Relaxed structures: Fm-3m LiCl(100) on P42/mmc PtS(101)

2 cells of LiCl(100) on 1 of PtS(101), with [011] along [010]; the film is strained by −2.1% and −3.3% in the plane and +2.1% along its normal. The learned potential PET-MAD placed the film on the substrate, for up to three pairs of terminations. DFT then relaxed up to 6 Å on each side of the interface, with the rest of the substrate held and the rest of the film rigid, and the same atoms of each slab alone.

The interface (16 Cl, 16 Li, 16 Pt and 16 S atoms), relaxed in r2SCAN+rVV10:
64
Lattice="3.4764 0 0 0 7.0396 0 0 0 57.6" pbc="T T F"
S 3.476 3.448 7.016
Pt 1.737 2.14 7.808
Pt 0.002 5.553 7.824
S 0.001 0.762 8.472
S 0.002 5.122 10.027
Pt 0 0.27 10.746
Pt 1.74 3.781 10.742
S 0.002 2.452 11.503
S 0 6.826 13.008
Pt 0 1.975 13.764
Pt 1.738 5.495 13.764
S 0 4.164 14.52
S 0 1.503 16.031
Pt 1.738 0.172 16.787
Pt 0 3.692 16.787
S 0 5.881 17.543
S 0 3.22 19.054
Pt 1.738 1.889 19.81
Pt 0 5.409 19.81
S 0 0.558 20.566
S 0 4.937 22.077
Pt 0 0.086 22.833
Pt 1.738 3.606 22.833
S 0 2.275 23.589
S 3.475 6.648 25.108
Pt 0.001 1.807 25.852
Pt 1.736 5.327 25.923
S 3.474 3.976 26.671
S 0.006 1.283 28.085
Pt 1.744 6.939 28.711
Pt 0.014 3.459 28.879
S 0.004 5.648 29.557
Li 3.396 0.447 31.228
Cl 0.072 2.775 31.208
Li 3.411 4.829 32.315
Cl 1.676 6.433 32.526
Cl 3.406 4.47 34.87
Li 1.668 6.369 34.956
Cl 3.406 1.046 35.099
Li 1.667 2.719 35.164
Li 3.406 1.016 37.612
Cl 1.667 2.776 37.612
Li 3.406 4.536 37.612
Cl 1.667 6.296 37.612
Cl 3.406 1.016 40.206
Li 1.667 2.776 40.206
Cl 3.406 4.536 40.206
Li 1.667 6.296 40.206
Li 3.406 1.016 42.8
Cl 1.667 2.776 42.8
Li 3.406 4.536 42.8
Cl 1.667 6.296 42.8
Cl 3.406 1.016 45.394
Li 1.667 2.776 45.394
Cl 3.406 4.536 45.394
Li 1.667 6.296 45.394
Li 3.411 1.02 48.025
Cl 1.668 2.774 47.957
Li 3.411 4.54 48.025
Cl 1.668 6.294 47.957
Li 1.669 2.777 50.412
Li 1.669 6.297 50.412
Cl 3.408 1.013 50.599
Cl 3.408 4.533 50.599

The strained slab of Fm-3m LiCl(100) alone (16 Cl and 16 Li atoms), relaxed in r2SCAN+rVV10:
32
Lattice="3.4764 0 0 0 7.0396 0 0 0 32" pbc="T T F"
Cl 1.663 2.767 6.898
Cl 1.664 6.286 6.904
Li 3.404 1.012 7.102
Li 3.402 4.53 7.094
Li 1.66 2.777 9.466
Li 1.665 6.293 9.471
Cl 3.403 1.013 9.55
Cl 3.403 4.532 9.551
Li 3.402 1.013 12.116
Cl 1.664 2.773 12.116
Li 3.402 4.532 12.116
Cl 1.664 6.292 12.116
Cl 3.402 1.013 14.71
Li 1.664 2.773 14.71
Cl 3.402 4.532 14.71
Li 1.664 6.292 14.71
Li 3.402 1.013 17.303
Cl 1.664 2.773 17.303
Li 3.402 4.532 17.303
Cl 1.664 6.292 17.303
Cl 3.402 1.013 19.897
Li 1.664 2.773 19.897
Cl 3.402 4.532 19.897
Li 1.664 6.292 19.897
Li 3.408 1.016 22.528
Cl 1.665 2.77 22.461
Li 3.408 4.536 22.528
Cl 1.665 6.29 22.461
Li 1.666 2.774 24.915
Li 1.666 6.293 24.915
Cl 3.405 1.01 25.102
Cl 3.405 4.529 25.102
